Relaxed point defects in Zr6O11 (Pmm2)

Each is one defect in a periodic cell, named by the atoms that it adds and removes. Nearby atoms may have rearranged, and its site needn't be the most stable one. Unless it was free, the lattice is the bulk crystal's, which may come from another functional.

One interstitial S atom (O88SZr48, charge -1, atomic moments summing to 0.6 μB), loosely relaxed in r2SCAN:
137
Lattice="7.174 -7.2078 0 -7.174 -7.2078 0 0 0 -15.6119" pbc="T T T"
Zr 0.052 -10.808 -15.606
Zr 0.044 -0.054 -15.558
Zr 3.709 -10.55 -15.508
O 0.527 -12.634 -14.782
O -3.412 -5.366 -14.786
O -0.098 -5.465 -14.692
O 3.853 -5.364 -14.575
O -3.426 -9.259 -14.507
O 0.105 -8.935 -14.512
O 3.863 -8.745 -14.51
O 0.122 -1.88 -14.532
O 1.921 -7.086 -14.281
O 1.825 -3.746 -14.288
O 2.071 -10.633 -14.001
O -5.075 -7.345 -14.01
O -1.957 -7.278 -14.016
O -1.788 -3.534 -14.023
O -1.286 -10.909 -13.948
O 5.877 -7.114 -13.795
Zr -5.012 -5.381 -13.49
Zr 1.891 -2.033 -13.138
Zr 1.786 -8.727 -13.035
Zr -1.584 -5.451 -13.042
Zr 1.784 -5.432 -13
Zr -1.629 -9.013 -12.946
Zr 5.29 -5.391 -12.923
Zr -1.669 -1.761 -12.921
O 0.132 -4.464 -12.344
O 3.518 -6.114 -12.095
O -3.541 -5.392 -11.97
O 3.517 -9.225 -11.924
O -3.667 -8.7 -11.854
O 0.25 -9.41 -11.802
O 0.286 -1.607 -11.833
S 0.5 -12.661 -11.7
O -2.021 -10.978 -11.477
Zr 0.004 -7.316 -10.596
Zr -3.112 -7.069 -10.553
Zr -3.177 -3.643 -10.529
Zr -0.015 -3.565 -10.517
Zr 3.537 -7.304 -10.414
Zr -3.64 -10.465 -10.301
Zr -0.321 -10.703 -10.164
Zr 6.838 -7.325 -10.174
O 0.544 -5.437 -9.876
O 3.607 -5.315 -9.505
O -3.593 -5.367 -9.307
O -0.464 -12.614 -9.239
O 3.516 -9.302 -9.241
O 0.006 -8.907 -9.196
O -3.641 -8.678 -9.224
O -0.038 -1.852 -9.179
O 1.466 -10.881 -8.972
O -1.618 -6.999 -8.961
O -1.635 -3.737 -8.996
O 1.884 -3.45 -8.964
O 1.999 -7.285 -8.871
O -5.674 -7.124 -8.929
O -1.944 -10.628 -8.773
O 5.17 -7.326 -8.84
Zr 1.753 -5.375 -8.105
Zr 1.674 -12.601 -7.931
Zr -1.839 -8.762 -7.863
Zr -1.885 -1.943 -7.865
Zr 1.744 -9.061 -7.843
Zr -5.459 -8.906 -7.796
Zr 5.236 -5.402 -7.757
Zr -1.997 -5.372 -7.728
O -0.014 -5.225 -7.064
O 3.365 -5.464 -6.815
O -0.009 -12.648 -6.736
O -0.192 -9.086 -6.669
O -3.537 -8.989 -6.695
O 3.562 -9.002 -6.711
O -3.792 -5.415 -6.735
O -0.157 -1.786 -6.703
O 1.713 -10.729 -6.299
O 1.649 -7.361 -6.309
O -5.445 -7.338 -6.258
O -1.84 -7.077 -6.315
O -1.913 -3.666 -6.335
O 1.749 -3.444 -6.333
O -1.899 -11.073 -6.197
O 5.28 -7.082 -6.237
Zr 3.442 -7.236 -5.288
Zr -0.027 -3.623 -5.324
Zr -0.099 -10.901 -5.245
Zr 3.472 -10.83 -5.223
Zr -0.052 -7.383 -5.192
Zr -3.671 -7.288 -5.197
Zr 7.071 -7.232 -5.229
Zr 3.481 -3.633 -5.237
O -0.056 -5.47 -4.348
O -0.073 -12.657 -4.16
O 3.485 -5.452 -4.216
O -3.538 -5.443 -4.212
O -0.02 -1.826 -4.151
O -3.681 -9.066 -4.125
O -0.001 -9.127 -4.098
O 3.54 -9.04 -4.139
O 1.832 -10.9 -3.667
O -1.797 -7.327 -3.679
O 1.717 -7.281 -3.72
O -5.388 -7.22 -3.664
O -1.797 -3.631 -3.725
O 1.693 -3.649 -3.743
O -1.856 -10.855 -3.63
O 5.359 -7.251 -3.606
Zr -1.806 -5.458 -2.72
Zr 1.763 -5.449 -2.732
Zr -1.769 -1.876 -2.673
Zr -1.721 -12.649 -2.599
Zr -1.748 -9.094 -2.564
Zr 1.851 -9.096 -2.62
Zr -5.305 -5.461 -2.569
Zr 1.759 -1.83 -2.634
O -3.514 -5.769 -1.676
O -0.024 -5.477 -1.679
O 0.067 -12.535 -1.611
O 3.546 -5.415 -1.617
O 0.082 -9.164 -1.533
O -3.596 -9.089 -1.544
O 3.659 -8.927 -1.511
O -0.062 -1.828 -1.532
O 1.79 -7.242 -1.182
O 1.735 -3.633 -1.186
O -1.826 -3.68 -1.118
O -1.765 -10.856 -1.005
O 1.993 -10.84 -1.044
O -1.7 -7.435 -1.041
O -5.379 -7.34 -1.03
O 5.453 -7.052 -0.939
Zr 0.063 -7.239 -0.059
Zr 3.555 -7.102 -0.116
Zr 3.519 -3.659 -0.127
Zr -3.492 -7.343 -0.023
Zr -0.024 -3.634 -0.047

One interstitial Li atom (LiO88Zr48, charge +1), loosely relaxed in r2SCAN:
137
Lattice="7.174 -7.2078 0 -7.174 -7.2078 0 0 0 -15.6119" pbc="T T T"
Zr -3.574 -10.745 -15.564
Zr 0.018 -7.066 -15.587
Zr 3.571 -7.067 -15.589
Zr -0.01 -3.538 -15.569
O 0.029 -12.477 -14.671
O -3.623 -5.268 -14.663
O -3.608 -8.911 -14.562
O -0.123 -8.853 -14.589
O 3.699 -8.855 -14.588
O 0.02 -1.71 -14.566
O -0.008 -5.321 -14.542
O 3.598 -5.325 -14.541
O 1.79 -10.573 -14.183
O -5.386 -7.123 -14.188
O -1.839 -10.693 -13.939
O 1.791 -7.141 -13.937
O 5.534 -7.05 -13.936
O -1.95 -7.045 -13.926
O -1.758 -3.487 -13.942
O 1.798 -3.508 -13.89
Zr 1.786 -12.477 -13.402
Zr -5.379 -8.832 -13.09
Zr -1.664 -12.445 -12.97
Zr 1.798 -8.892 -12.966
Zr -1.896 -8.84 -13.012
Zr 5.486 -8.842 -13.017
Zr -1.936 -5.23 -12.962
Zr 1.787 -5.322 -12.946
O 0.269 -11.84 -12.123
O -3.879 -4.617 -12.11
O -0.084 -8.856 -12.024
O 3.677 -8.85 -12.022
O -0.09 -5.383 -11.971
O 3.668 -5.398 -11.969
O -3.712 -9.079 -11.866
O 0.123 -1.852 -11.871
Li -5.356 -5.506 -10.814
Zr 0.167 -7.329 -10.514
Zr 3.424 -7.315 -10.518
Zr -0.154 -10.782 -10.369
Zr 0.027 -3.874 -10.399
Zr 3.547 -3.87 -10.408
Zr -3.429 -3.563 -10.355
Zr -3.51 -7.529 -10.274
Zr -0.064 -0.312 -10.278
O 0.318 -12.723 -9.675
O -3.866 -5.524 -9.665
O -3.532 -9.296 -9.28
O -0.128 -8.988 -9.302
O 3.737 -8.97 -9.304
O -0.067 -5.578 -9.301
O 3.657 -5.571 -9.297
O -0.046 -2.079 -9.288
O 1.816 -10.819 -8.923
O -5.374 -7.462 -8.922
O 1.796 -7.305 -8.941
O 1.792 -3.781 -8.867
O -1.637 -10.985 -8.843
O -2.049 -7.291 -8.802
O 5.662 -7.275 -8.795
O -1.928 -3.771 -8.846
Zr -5.375 -5.512 -7.934
Zr -1.783 -9.13 -7.794
Zr 1.797 -9.107 -7.836
Zr 1.793 -5.556 -7.806
Zr -1.726 -5.533 -7.771
Zr 5.311 -5.53 -7.762
Zr 1.796 -1.985 -7.782
Zr -1.796 -1.911 -7.8
O -0.002 -12.715 -6.896
O -3.576 -5.509 -6.892
O 0.021 -9.138 -6.758
O 3.573 -9.133 -6.759
O -3.594 -9.083 -6.72
O 0.028 -5.497 -6.721
O 3.556 -5.498 -6.716
O 0.012 -1.872 -6.722
O 1.796 -10.95 -6.327
O -1.818 -10.902 -6.256
O -5.377 -7.26 -6.317
O 1.793 -7.304 -6.271
O -1.766 -3.69 -6.259
O -1.757 -7.302 -6.243
O 5.347 -7.3 -6.242
O 1.794 -3.67 -6.228
Zr 0.02 -10.866 -5.266
Zr -3.601 -7.262 -5.263
Zr -3.6 -3.658 -5.267
Zr 0.021 -0.055 -5.264
Zr 0.016 -7.251 -5.177
Zr 3.572 -7.253 -5.177
Zr 0.003 -3.621 -5.17
Zr 3.585 -3.62 -5.167
O -0.042 -12.671 -4.252
O 0.024 -9.084 -4.182
O 3.562 -9.085 -4.183
O -3.544 -5.462 -4.25
O -3.563 -9.025 -4.144
O 0.038 -5.439 -4.148
O 3.551 -5.439 -4.147
O -0.022 -1.818 -4.147
O 1.792 -10.884 -3.73
O -5.379 -7.24 -3.713
O -1.81 -10.839 -3.635
O -1.725 -7.241 -3.628
O 1.794 -7.247 -3.624
O 5.312 -7.242 -3.63
O -1.776 -3.631 -3.637
O 1.796 -3.599 -3.598
Zr 1.793 -9.112 -2.679
Zr -5.38 -5.461 -2.658
Zr -5.378 -9 -2.584
Zr -1.789 -9.047 -2.613
Zr -1.773 -5.443 -2.626
Zr 1.795 -5.433 -2.6
Zr 5.359 -5.445 -2.627
Zr -1.798 -1.838 -2.614
O -0.01 -12.644 -1.649
O 0.032 -8.984 -1.583
O 3.555 -8.988 -1.585
O -3.567 -8.925 -1.554
O -3.577 -5.428 -1.644
O -0.017 -1.716 -1.558
O 0.005 -5.313 -1.546
O 3.583 -5.314 -1.543
O 1.792 -10.8 -1.117
O -5.379 -7.166 -1.106
O -1.792 -10.732 -1
O -1.751 -7.141 -1.005
O 1.794 -7.09 -0.988
O 5.337 -7.147 -1.009
O -1.794 -3.524 -1.001
O 1.795 -3.484 -0.949
Zr -0.014 -14.341 -0.076
Zr -3.572 -7.131 -0.073
Zr 0.014 -10.599 -0.034
Zr 3.571 -10.6 -0.036

One interstitial Li atom (LiO88Zr48, charge -1), loosely relaxed in r2SCAN:
137
Lattice="7.174 -7.2078 0 -7.174 -7.2078 0 0 0 -15.6119" pbc="T T T"
Zr 3.435 -3.651 -15.596
Zr 3.424 -10.902 -15.547
Zr 3.428 -7.345 -15.532
Zr -0.117 -7.298 -15.417
Zr -0.119 -3.608 -15.435
O -3.066 -5.459 -14.778
O -3.617 -8.99 -14.664
O -0.093 -12.672 -14.596
O 3.313 -9.11 -14.587
O 3.494 -5.469 -14.554
O 0.076 -9.241 -14.525
O -0.026 -5.436 -14.498
O 0.13 -1.679 -14.465
O -1.925 -10.886 -14.239
O 5.175 -7.356 -14.163
O -5.164 -7.021 -14.024
O 1.758 -3.638 -13.98
O 2.126 -11.148 -13.852
O 1.673 -7.278 -13.884
O -1.582 -7.364 -13.806
O -1.637 -3.471 -13.821
Zr -5.204 -8.885 -13.177
Zr 5.375 -5.473 -13.234
Zr -1.675 -9.277 -12.979
Zr 1.774 -9.278 -12.997
Zr 1.8 -5.484 -12.977
Zr -1.829 -5.448 -12.995
Zr -1.513 -1.715 -12.805
Zr 1.492 -12.699 -12.605
O -3.619 -9.795 -12.184
O 6.682 -6.82 -12.195
O 3.679 -8.83 -11.956
O -3.682 -5.562 -12.031
O 3.769 -5.63 -11.944
O -0.001 -5.271 -11.913
O -0.046 -8.734 -11.834
O 0.403 -2.16 -11.831
Zr -3.271 -10.919 -10.462
Zr 0.183 -10.548 -10.547
Zr 3.213 -7.091 -10.508
Zr -3.32 -6.987 -10.46
Zr -0.342 -3.611 -10.458
O 0.855 -12.585 -10.429
Zr 3.764 -10.415 -10.432
Zr 0.154 -7.015 -10.426
Zr 0.315 -0.352 -10.445
O -2.851 -8.956 -9.93
O -3.452 -5.225 -9.492
O 0.081 -8.851 -9.291
O 3.633 -8.691 -9.22
O 3.862 -5.562 -9.235
O -0.024 -5.189 -9.174
O -1.507 -10.947 -9.068
O 0.275 -2.043 -9.126
O 1.908 -10.618 -8.966
O -5.141 -7.335 -9.041
O 1.759 -7.071 -8.862
O 6.106 -6.972 -8.918
O -1.786 -7.067 -8.797
O -1.86 -3.456 -8.822
O 2.548 -3.336 -8.785
Zr -5.284 -5.356 -8.377
Zr -1.74 -9.043 -8.098
Zr 5.504 -8.761 -8.062
Zr 1.927 -5.155 -8.086
Zr -1.784 -12.562 -7.75
Zr 1.809 -8.924 -7.742
Zr -1.783 -5.311 -7.747
Zr -5.402 -8.929 -7.646
O 0.223 -12.285 -7.262
O -3.442 -8.637 -6.999
O -3.802 -5.29 -6.953
O -0.124 -8.868 -6.751
O 3.818 -9.014 -6.727
O 0.276 -5.368 -6.685
O 3.511 -5.417 -6.684
O -0.116 -1.851 -6.599
O -1.864 -10.805 -6.384
O 5.471 -7.029 -6.351
O 1.889 -3.389 -6.276
O 1.864 -7.429 -6.181
O -5.486 -7.273 -6.216
O 1.764 -10.47 -6.123
O -1.773 -6.777 -6.124
O -1.758 -3.882 -6.103
Li 1.643 -12.582 -5.779
Zr 3.68 -7.252 -5.296
Zr -3.546 -7.24 -5.284
Zr 0.064 -7.112 -5.271
Zr 0.099 -3.696 -5.274
Zr 3.621 -10.723 -5.229
Zr -0.089 -10.61 -5.239
Zr 3.619 -3.742 -5.16
Zr -0.056 -0.249 -5.068
O 0.131 -12.62 -4.57
O -4.123 -5.39 -4.427
O -3.556 -9.063 -4.322
O -0.252 -8.857 -4.153
O 3.493 -8.945 -4.115
O 3.586 -5.509 -4.12
O -0.155 -5.367 -4.036
O -0.172 -2.048 -4.008
O -1.813 -10.879 -3.713
O 5.416 -7.26 -3.683
O 1.812 -3.677 -3.654
O -5.623 -7.345 -3.588
O 1.61 -7.165 -3.596
O -2.158 -7.12 -3.552
O 1.482 -10.714 -3.543
O -2.232 -3.698 -3.493
Zr 1.654 -12.608 -2.712
Zr -1.936 -8.988 -2.649
Zr 1.637 -8.948 -2.567
Zr 5.131 -5.448 -2.584
Zr 5.198 -9.09 -2.545
Zr -1.849 -5.424 -2.47
Zr 1.595 -5.421 -2.524
Zr 1.599 -1.874 -2.521
O -0.176 -12.676 -1.694
O -3.73 -5.498 -1.657
O -3.724 -9.02 -1.643
O -0.141 -9.143 -1.538
O 3.408 -9.053 -1.518
O 3.384 -5.39 -1.523
O -0.181 -1.769 -1.464
O -0.113 -5.375 -1.417
O -1.981 -10.886 -1.151
O 5.171 -7.199 -1.098
O 1.663 -10.996 -0.962
O -1.828 -7.304 -0.978
O 1.62 -7.26 -0.969
O -5.534 -7.242 -1.025
O 1.626 -3.548 -0.997
O -1.885 -3.562 -0.928
Zr -0.203 -10.896 -0.136
Zr -3.725 -7.164 -0.053
Zr 6.991 -7.239 -0.079

One interstitial Li atom (LiO88Zr48, charge -3, atomic moments summing to 1.1 μB), loosely relaxed in r2SCAN:
137
Lattice="7.174 -7.2078 0 -7.174 -7.2078 0 0 0 -15.6119" pbc="T T T"
Zr 3.562 -7.259 -15.599
Zr -0.037 -0.111 -15.565
Zr -0.011 -10.895 -15.508
Zr -3.618 -7.344 -15.53
O 3.378 -9.032 -14.658
O 3.974 -5.474 -14.737
O 0.053 -12.726 -14.58
O -3.567 -9.158 -14.565
O 0.124 -9.018 -14.611
O -3.61 -5.462 -14.636
O -0.118 -5.425 -14.579
O 0.093 -1.976 -14.57
O 1.978 -3.88 -14.15
O -1.975 -3.58 -14.155
O -1.795 -7.302 -14.092
O 1.789 -10.897 -13.972
O -5.364 -7.361 -13.971
O 5.483 -7.4 -14.013
O 1.859 -7.113 -14.013
O -1.602 -10.841 -13.907
Zr 1.854 -8.991 -13.071
Zr -5.276 -5.511 -13.055
Zr -1.829 -5.372 -13.125
Zr 1.796 -2.125 -13.119
Zr -1.798 -9.061 -12.953
Zr 5.362 -5.531 -13.042
Zr 1.484 -5.443 -12.826
Zr -1.555 -1.963 -12.844
O -3.48 -6.265 -12.207
O -0.25 -6.252 -12.075
O 3.467 -5.421 -12.087
O 0.065 -12.656 -12.011
O 0.075 -9.222 -11.99
O 3.648 -8.971 -11.999
O -3.68 -9.103 -11.942
O 0.26 -1.404 -11.927
Zr -0.3 -10.905 -10.603
Zr 3.794 -7.114 -10.635
Zr -3.467 -10.927 -10.542
Zr 6.917 -7.073 -10.533
Zr 3.899 -10.491 -10.423
Zr -3.342 -7.357 -10.431
Zr 0.035 -7.377 -10.392
Zr 0.103 -3.339 -10.395
Li -5.11 -5.204 -10.15
O -3.075 -5.33 -9.842
O -0.044 -5.335 -9.583
O 0.317 -1.536 -9.394
O 0.296 -12.567 -9.335
O 0.075 -9.276 -9.334
O -3.548 -9.143 -9.332
O 3.545 -8.783 -9.303
O 3.401 -5.486 -9.347
O -1.808 -10.875 -8.929
O -1.714 -7.277 -8.898
O 5.461 -7.157 -8.909
O 1.702 -3.552 -8.867
O -1.688 -3.398 -8.874
O 2.265 -10.942 -8.801
O 1.439 -7.25 -8.738
O -4.845 -7.017 -8.737
Zr -1.788 -5.367 -8.072
Zr 1.764 -9.135 -7.971
Zr -5.335 -8.923 -7.931
Zr 1.719 -5.398 -7.92
Zr 5.279 -5.404 -7.894
Zr -1.792 -9.059 -7.83
Zr 5.284 -8.893 -7.708
Zr 1.716 -12.601 -7.633
O -3.474 -5.271 -6.856
O -0.107 -5.174 -6.889
O 0.036 -8.983 -6.75
O -3.572 -8.901 -6.754
O 3.559 -5.285 -6.809
O 0.016 -1.601 -6.811
O -0.147 -12.606 -6.726
O 3.441 -8.932 -6.725
O -1.832 -10.698 -6.275
O -1.762 -7.175 -6.318
O 5.274 -7.2 -6.26
O 1.774 -3.471 -6.281
O 1.727 -10.867 -6.232
O -5.385 -7.035 -6.167
O 1.727 -6.931 -6.2
O -1.827 -3.301 -6.217
Zr -3.525 -7.194 -5.272
Zr -0.011 -3.575 -5.288
Zr -0.068 -10.774 -5.209
Zr 3.574 -10.775 -5.229
Zr -0.029 -7.205 -5.235
Zr 3.487 -7.168 -5.212
Zr 7.117 -7.194 -5.21
Zr 3.527 -3.562 -5.242
O -0.045 -12.561 -4.153
O -3.632 -8.955 -4.171
O -0.062 -8.984 -4.17
O 3.555 -8.963 -4.164
O -3.659 -5.399 -4.228
O -0.028 -5.365 -4.236
O 3.513 -5.362 -4.211
O -0.093 -1.793 -4.188
O -1.835 -7.18 -3.684
O 5.356 -7.161 -3.655
O -1.889 -3.606 -3.663
O 1.747 -3.562 -3.679
O -1.844 -10.788 -3.641
O 1.762 -10.773 -3.638
O -5.513 -7.199 -3.594
O 1.747 -7.205 -3.634
Zr 1.749 -5.374 -2.654
Zr -1.78 -12.587 -2.591
Zr 1.74 -12.583 -2.625
Zr -1.829 -8.975 -2.609
Zr 1.764 -8.992 -2.579
Zr 5.349 -8.981 -2.65
Zr -1.87 -5.38 -2.626
Zr 1.758 -1.773 -2.599
O -3.616 -9.083 -1.565
O 3.567 -9.049 -1.589
O -0.046 -8.903 -1.593
O -3.655 -5.362 -1.619
O -0.054 -5.446 -1.612
O 3.559 -5.364 -1.644
O -0.045 -1.832 -1.572
O -0.014 -12.677 -1.542
O 5.359 -7.259 -1.055
O -1.877 -7.214 -1.064
O 1.737 -3.654 -1.087
O -1.824 -3.649 -1.091
O -1.75 -10.819 -1.015
O 1.711 -10.788 -1.034
O -5.386 -7.299 -0.986
O 1.785 -7.185 -1.031
Zr -0.061 -3.693 -0.054
Zr 3.55 -3.725 -0.058
Zr 3.55 -10.824 -0.018
Zr -0.063 -7.267 -0.015

One interstitial Li atom (LiO88Zr48, charge -2, atomic moments summing to 0.5 μB), loosely relaxed in r2SCAN:
137
Lattice="7.174 -7.2078 0 -7.174 -7.2078 0 0 0 -15.6119" pbc="T T T"
Zr -0.014 -10.872 -15.554
Zr 3.555 -10.816 -15.594
Zr -3.615 -7.366 -15.556
Zr -0.014 -0.109 -15.536
O -3.644 -5.497 -14.67
O 3.956 -5.501 -14.714
O 0.116 -12.684 -14.612
O -3.604 -9.177 -14.568
O 0.094 -9.018 -14.6
O 3.459 -8.978 -14.623
O -0.177 -5.415 -14.595
O 0.036 -2.019 -14.553
O 1.926 -3.893 -14.177
O -1.835 -7.335 -14.1
O 1.81 -7.11 -14.059
O 1.837 -10.856 -13.973
O -5.406 -7.384 -13.977
O -2.145 -3.616 -13.953
O -1.642 -10.851 -13.949
O 5.599 -7.342 -13.95
Zr 1.855 -8.966 -13.074
Zr -5.31 -5.5 -13.102
Zr -1.84 -5.452 -13.147
Zr 1.771 -2.134 -13.12
Zr -1.79 -9.088 -12.958
Zr 5.352 -5.502 -13.007
Zr -1.596 -1.93 -12.874
Zr 1.473 -5.46 -12.828
O -3.508 -6.16 -12.193
O -0.242 -6.3 -12.106
O 3.445 -5.421 -12.088
O 0.064 -12.669 -12.029
O 0.082 -9.228 -11.998
O 3.629 -9.026 -11.966
O -3.703 -9.058 -11.948
O 0.236 -1.459 -11.886
Zr -3.451 -10.909 -10.553
Zr -0.29 -10.907 -10.601
Zr 3.768 -7.076 -10.614
Zr 6.894 -7.077 -10.521
Zr 3.856 -10.473 -10.374
Zr -3.364 -7.366 -10.439
Zr 0.038 -7.383 -10.398
Zr 0.085 -3.333 -10.387
Li -5.101 -5.227 -10.189
O -3.106 -5.325 -9.829
O -0.051 -5.345 -9.599
O 0.327 -12.571 -9.374
O 3.39 -5.447 -9.355
O 0.082 -9.273 -9.339
O -3.552 -9.154 -9.336
O 3.564 -8.776 -9.297
O 0.238 -1.531 -9.349
O -1.796 -10.893 -8.934
O -1.721 -7.288 -8.918
O 5.433 -7.113 -8.895
O 1.658 -3.536 -8.859
O -1.703 -3.404 -8.858
O 2.26 -10.917 -8.792
O 1.466 -7.246 -8.771
O -4.858 -7.036 -8.747
Zr -1.793 -5.382 -8.068
Zr 1.765 -9.11 -7.938
Zr -5.343 -8.919 -7.903
Zr 1.699 -5.391 -7.935
Zr -1.791 -9.074 -7.844
Zr 5.256 -5.385 -7.821
Zr 1.723 -12.599 -7.653
Zr 5.316 -8.881 -7.712
O -3.475 -5.288 -6.86
O -0.102 -5.174 -6.894
O 0.02 -9.009 -6.754
O -3.557 -8.912 -6.76
O 3.516 -5.279 -6.802
O 0.009 -1.594 -6.783
O -0.125 -12.603 -6.743
O 3.467 -8.924 -6.726
O -1.835 -10.741 -6.291
O -1.753 -7.166 -6.332
O 5.276 -7.167 -6.251
O 1.768 -3.435 -6.278
O 1.742 -10.86 -6.231
O -5.379 -7.053 -6.187
O 1.723 -6.986 -6.23
O -1.821 -3.302 -6.204
Zr -3.518 -7.173 -5.285
Zr -0.011 -3.564 -5.276
Zr -0.058 -10.773 -5.212
Zr 3.581 -10.772 -5.225
Zr -0.028 -7.2 -5.237
Zr 3.478 -7.191 -5.206
Zr 7.127 -7.192 -5.206
Zr 3.522 -3.552 -5.241
O -0.063 -12.566 -4.169
O -0.059 -8.98 -4.173
O 3.552 -8.98 -4.154
O -3.62 -8.938 -4.179
O -3.635 -5.387 -4.228
O 0.007 -5.364 -4.245
O 3.528 -5.369 -4.214
O -0.062 -1.783 -4.168
O -1.848 -10.78 -3.654
O -1.818 -7.165 -3.689
O 1.762 -7.214 -3.65
O 1.779 -3.558 -3.689
O 1.743 -10.783 -3.638
O -5.489 -7.181 -3.615
O 5.357 -7.181 -3.638
O -1.85 -3.598 -3.628
Zr 1.777 -5.375 -2.684
Zr -1.775 -12.583 -2.617
Zr 1.75 -12.586 -2.615
Zr -5.391 -8.964 -2.624
Zr -1.823 -8.966 -2.628
Zr 1.77 -9.005 -2.583
Zr 5.376 -8.98 -2.612
Zr -1.858 -5.378 -2.611
O -0.018 -12.654 -1.561
O 3.574 -9.052 -1.581
O -3.6 -9.049 -1.57
O -0.052 -8.942 -1.583
O -0.02 -5.43 -1.622
O 3.575 -5.432 -1.634
O -3.641 -5.327 -1.629
O 0.003 -1.858 -1.559
O -1.86 -7.193 -1.07
O 1.77 -7.217 -1.057
O 1.804 -3.671 -1.122
O -1.766 -10.833 -1.038
O 1.729 -10.772 -1.024
O -5.383 -7.269 -1.008
O 5.388 -7.295 -1.02
O -1.797 -3.642 -0.998
Zr 0.043 -3.703 -0.1
Zr -0.05 -7.266 -0.02
Zr 3.549 -7.248 -0.035
Zr 3.587 -3.746 -0.039

One interstitial Li atom (LiO88Zr48, atomic moments summing to 0.6 μB), loosely relaxed in r2SCAN:
137
Lattice="7.174 -7.2078 0 -7.174 -7.2078 0 0 0 -15.6119" pbc="T T T"
Zr -0.009 -10.849 -15.554
Zr -0.052 -3.585 -15.609
Zr -3.595 -7.235 -15.384
O 0.493 -12.662 -14.68
O -0.255 -9.012 -14.685
O 3.789 -8.866 -14.563
O -0.074 -5.401 -14.619
O -3.546 -5.301 -14.573
O 0.207 -1.804 -14.554
O -3.515 -9.157 -14.529
O 3.684 -5.514 -14.542
O 1.681 -7.274 -14.232
O 1.875 -3.748 -14.185
O 1.897 -10.585 -14.115
O -1.746 -3.539 -14.066
O -1.542 -10.98 -13.874
O -1.904 -7.208 -13.879
O 5.844 -7.119 -13.943
O -5.065 -7.218 -13.61
Zr 2.003 -12.35 -13.118
Li -6.874 -7.016 -13.104
Zr 1.811 -5.525 -13.057
Zr -1.648 -5.328 -13.056
Zr 1.876 -2.034 -13.066
Zr -1.702 -9.107 -13.024
Zr -1.692 -1.736 -12.963
Zr 2.082 -8.842 -12.906
Zr 5.188 -5.477 -12.839
O 0.076 -6.11 -12.127
O 3.755 -9.629 -12.006
O 0.149 -9.083 -12.04
O 3.435 -4.801 -11.979
O 0.204 -12.762 -11.945
O -3.602 -8.938 -11.852
O -3.475 -5.525 -11.887
O 0.249 -1.213 -11.912
Zr 0.163 -10.842 -10.602
Zr 0.122 -7.342 -10.46
Zr -3.164 -7.247 -10.46
Zr 3.617 -7.245 -10.453
Zr -3.564 -3.672 -10.369
Zr -3.524 -10.765 -10.34
Zr 6.879 -7.123 -10.306
Zr 0.027 -3.565 -10.276
O 0.168 -5.397 -9.506
O 0.002 -9.21 -9.375
O 3.675 -9.034 -9.365
O 3.433 -5.448 -9.398
O -0.094 -12.46 -9.315
O -3.584 -8.851 -9.291
O -3.538 -5.562 -9.319
O -0.127 -1.805 -9.313
O 1.932 -10.878 -8.965
O -5.622 -7.178 -8.956
O 1.816 -3.509 -8.965
O 1.74 -7.296 -8.91
O -1.621 -7.219 -8.935
O 5.355 -7.166 -8.859
O -1.783 -3.68 -8.947
O -2.074 -10.798 -8.791
Zr 1.72 -12.653 -7.867
Zr 1.748 -9.074 -7.887
Zr -5.415 -8.932 -7.867
Zr 1.784 -5.435 -7.91
Zr -1.841 -9.016 -7.811
Zr 5.334 -9.036 -7.822
Zr -1.878 -5.44 -7.816
Zr 5.339 -5.365 -7.814
O -0.045 -5.425 -6.863
O -0.062 -12.651 -6.759
O 3.519 -9.054 -6.784
O -0.02 -8.948 -6.801
O -3.645 -5.376 -6.77
O 3.568 -5.385 -6.774
O -0.017 -1.804 -6.769
O -3.645 -9.012 -6.749
O 1.713 -10.818 -6.323
O 5.328 -7.269 -6.277
O -5.418 -7.191 -6.287
O -1.865 -7.193 -6.294
O 1.78 -7.153 -6.327
O -1.833 -3.591 -6.322
O 1.755 -3.638 -6.332
O -1.814 -10.769 -6.248
Zr 3.529 -10.782 -5.262
Zr -0.01 -7.18 -5.294
Zr -0.019 -3.569 -5.276
Zr -0.036 -10.799 -5.214
Zr -3.642 -7.194 -5.213
Zr 3.537 -7.178 -5.24
Zr 7.113 -7.195 -5.213
Zr 3.521 -3.586 -5.242
O -0.054 -12.589 -4.186
O -3.635 -8.984 -4.169
O -0.041 -8.98 -4.216
O 3.542 -8.985 -4.195
O -3.66 -5.39 -4.189
O -0.034 -5.377 -4.24
O 3.564 -5.389 -4.187
O -0.063 -1.806 -4.185
O 1.75 -10.79 -3.703
O -1.852 -7.176 -3.655
O 1.737 -7.186 -3.729
O 5.354 -7.19 -3.659
O -1.873 -3.593 -3.693
O 1.759 -3.576 -3.714
O -1.83 -10.786 -3.617
O -5.428 -7.195 -3.614
Zr 1.707 -8.985 -2.662
Zr 5.335 -9.004 -2.654
Zr 1.684 -5.384 -2.685
Zr 1.791 -12.561 -2.626
Zr -5.384 -9.004 -2.591
Zr -1.852 -8.966 -2.634
Zr -1.88 -5.373 -2.63
Zr 5.335 -5.384 -2.61
O 0.002 -12.749 -1.612
O -3.589 -9.207 -1.569
O -0.076 -8.981 -1.618
O 3.511 -8.994 -1.585
O -0.091 -5.414 -1.617
O 3.479 -5.394 -1.591
O -3.626 -5.275 -1.57
O -0.043 -1.704 -1.587
O 1.695 -7.201 -1.159
O 1.732 -10.769 -1.095
O 1.697 -3.61 -1.121
O -1.804 -3.508 -1.079
O -1.781 -11.001 -0.959
O -1.927 -7.214 -0.995
O 5.286 -7.176 -1.04
O -5.292 -7.318 -0.917
Zr 3.439 -7.199 -0.09
Zr 7.114 -7.194 -0.136
Zr 3.498 -3.692 -0.088
Zr 3.558 -10.701 -0.047
Zr -0.072 -7.245 -0.042
